Relaxed structures: Zn0.3125Cd0.25Mg0.4375Se/Hg0.25Mg0.75Se on Hg0.25Mg0.75Se(001)

Each layer is strained to the substrate's lattice, and an alloy is one quasirandom cell.

Bulk Zn0.3125Cd0.25Mg0.4375Se, strained in its (001) plane (4 Cd, 7 Mg, 16 Se and 5 Zn atoms), relaxed in r2SCAN+rVV10:
32
Lattice="8.4726 0 0 0 8.4726 0 0 0 11.4922" pbc="T T T"
Mg 0.009 0.009 0.799
Mg 4.224 0.004 0.793
Cd 0.014 4.236 0.791
Zn 4.231 4.227 0.801
Se 2.122 0.002 2.244
Se 6.351 0.05 2.2
Se 6.243 4.167 2.236
Se 2.234 4.237 2.275
Zn 2.151 2.1 3.581
Zn 6.324 2.089 3.575
Zn 2.155 6.376 3.585
Mg 6.331 6.364 3.572
Se 0 2.083 4.847
Se 4.238 2.002 4.941
Se 0.063 6.405 4.884
Se 4.185 6.466 4.973
Mg 0.002 0.017 6.387
Zn 4.231 0.003 6.404
Cd 0 4.233 6.374
Cd 4.237 4.225 6.377
Se 2.187 8.424 7.788
Se 6.281 8.468 7.808
Se 6.355 4.245 7.949
Se 2.118 4.288 7.928
Mg 6.311 2.095 9.324
Cd 2.158 2.085 9.351
Mg 2.154 6.384 9.373
Mg 6.308 6.382 9.358
Se 8.417 2.058 10.783
Se 8.467 6.424 10.767
Se 4.283 2.177 10.909
Se 4.235 6.292 10.897

A superlattice of the two layers (5 Cd, 7 Hg, 27 Mg, 48 Se and 9 Zn atoms), relaxed in r2SCAN:
96
Lattice="8.4726 0 0 0 8.4726 0 0 0 35.1813" pbc="T T T"
Mg 0.017 0.022 0.731
Mg 4.235 0.018 0.729
Cd 0.014 4.21 0.799
Zn 4.236 4.205 0.802
Se 2.129 0.002 2.19
Se 6.36 0.059 2.154
Se 6.244 4.158 2.248
Se 2.238 4.228 2.27
Mg 6.337 6.381 3.548
Zn 2.153 2.081 3.568
Zn 6.328 2.071 3.571
Zn 2.159 6.386 3.564
Se 4.238 1.995 4.94
Se 0.006 2.065 4.851
Se 0.064 6.405 4.873
Se 4.192 6.469 4.959
Mg 0.006 0 6.396
Cd 0.002 4.228 6.373
Cd 4.236 4.227 6.377
Zn 4.231 8.47 6.408
Se 2.186 8.415 7.795
Se 6.286 8.47 7.815
Se 2.118 4.288 7.943
Se 6.356 4.244 7.963
Mg 6.31 2.091 9.341
Cd 2.154 2.076 9.366
Mg 2.157 6.386 9.388
Mg 6.317 6.388 9.363
Se 8.413 2.036 10.806
Se 8.469 6.453 10.777
Se 4.284 2.161 10.928
Se 4.241 6.319 10.905
Mg 0.008 0.007 12.347
Mg 4.23 0.005 12.338
Cd 0.009 4.246 12.259
Zn 4.23 4.238 12.283
Se 2.227 4.244 13.743
Se 6.245 4.198 13.705
Se 6.352 0.052 13.769
Se 2.125 8.466 13.811
Zn 2.155 2.135 15.092
Zn 6.316 2.143 15.075
Zn 2.161 6.338 15.125
Mg 6.322 6.348 15.119
Se 8.464 2.213 16.354
Se 0.06 6.262 16.428
Se 4.242 2.128 16.466
Se 4.185 6.352 16.543
Mg 4.233 0.023 17.945
Hg 8.435 0.029 17.891
Mg 4.247 4.22 17.972
Mg 8.467 4.216 17.975
Se 2.15 0.016 19.425
Se 2.119 4.213 19.393
Se 6.279 0.012 19.496
Se 6.359 4.227 19.452
Mg 6.359 6.344 20.92
Mg 6.358 2.131 20.951
Hg 2.124 6.345 21.009
Hg 2.123 2.123 21.052
Se 4.336 2.12 22.544
Se 8.381 2.12 22.539
Se 4.337 6.35 22.507
Se 8.381 6.354 22.503
Mg 4.259 4.246 23.971
Mg 8.445 4.247 23.975
Mg 4.262 8.462 23.971
Mg 8.449 8.463 23.972
Se 2.119 4.324 25.382
Se 2.12 8.4 25.39
Se 6.348 4.239 25.465
Se 6.355 8.464 25.471
Hg 2.133 2.128 26.93
Mg 6.344 2.115 26.908
Mg 6.339 6.35 26.93
Mg 2.122 6.36 26.957
Se 8.395 2.178 28.442
Se 8.453 6.282 28.379
Se 4.242 6.354 28.416
Se 4.32 2.117 28.481
Mg 4.274 4.256 29.908
Mg 8.436 4.254 29.95
Mg 4.255 8.451 29.898
Hg 8.392 8.449 29.965
Se 2.132 4.252 31.305
Se 6.343 4.25 31.443
Se 2.175 8.453 31.388
Se 6.222 8.455 31.55
Hg 2.169 2.149 32.942
Mg 6.323 2.155 32.932
Hg 2.176 6.32 33
Mg 6.328 6.312 32.974
Se 8.416 2.084 34.408
Se 4.302 2.201 34.538
Se 8.413 6.385 34.464
Se 4.317 6.262 34.595
